Relaxed structures from a DFT study of these cases:
- solid Ir(C7H5O2)(CO)2 (C7H5O2 has SMILES O=c1cccccc1[O-]); molecular crystal, 4 formula units per primitive cell, hypothetical packing copied from the Rh analogue
- gaseous Ir(C7H5O2)(CO)2 (C7H5O2 has SMILES O=c1cccccc1[O-]); 4 formula units per primitive cell, hypothetical packing copied from the Rh analogue

They can include metastable forms, forms that only their symmetry keeps from distorting, and reference structures, such as a clean host or a free molecule. Many lattices were held, and may come from another functional.

The crystal (Ir(C7H5O2)(CO)2), relaxed in rev-vdW-DF2 with the lattice free:
{"group": "P2_1/c", "cell": {"a": 3.474, "b": 21.727, "c": 11.361, "beta": 98.04}, "sites": [["C", "4e", 0.1217, 0.1647, 0.9251], ["C", "4e", 0.1237, 0.5127, 0.8521], ["C", "4e", 0.1764, 0.219, 0.9922], ["C", "4e", 0.1979, 0.1021, 0.9674], ["C", "4e", 0.2415, 0.6241, 0.9275], ["C", "4e", 0.3224, 0.2274, 0.1114], ["C", "4e", 0.3668, 0.0841, 0.082], ["C", "4e", 0.4648, 0.1838, 0.1965], ["C", "4e", 0.4872, 0.1201, 0.1817], ["H", "4e", 0.0875, 0.2395, 0.4407], ["H", "4e", 0.3288, 0.225, 0.6433], ["H", "4e", 0.3854, 0.5948, 0.2392], ["H", "4e", 0.4072, 0.0342, 0.0917], ["H", "4e", 0.4272, 0.7016, 0.2152], ["Ir", "4e", 0.0805, 0.5891, 0.781], ["O", "4e", 0.0217, 0.67, 0.6882], ["O", "4e", 0.1013, 0.0585, 0.8882], ["O", "4e", 0.1508, 0.0363, 0.395], ["O", "4e", 0.3397, 0.6481, 0.0186]]}

A free molecule (9 C, 5 H, 1 Ir and 4 O atoms), relaxed in rev-vdW-DF2:
19
pbc="F F F"
H -3.034 -0.487 2.888
H -2.274 -2.452 1.845
H -2.306 1.717 2.514
H -0.622 -2.703 0.195
H -0.663 2.497 1.029
O 3.478 2.672 -2.987
O 3.511 -1.551 -3.665
C 2.905 1.748 -2.569
C 2.925 -0.813 -2.98
O 0.841 -1.139 -0.996
O 0.822 1.406 -0.587
C -2.248 -0.361 2.14
C -1.794 -1.525 1.519
C -1.813 0.946 1.915
C -0.818 -1.685 0.541
C -0.842 1.418 1.039
C -0.014 -0.724 -0.097
C -0.025 0.718 0.134
Ir 1.972 0.316 -1.877
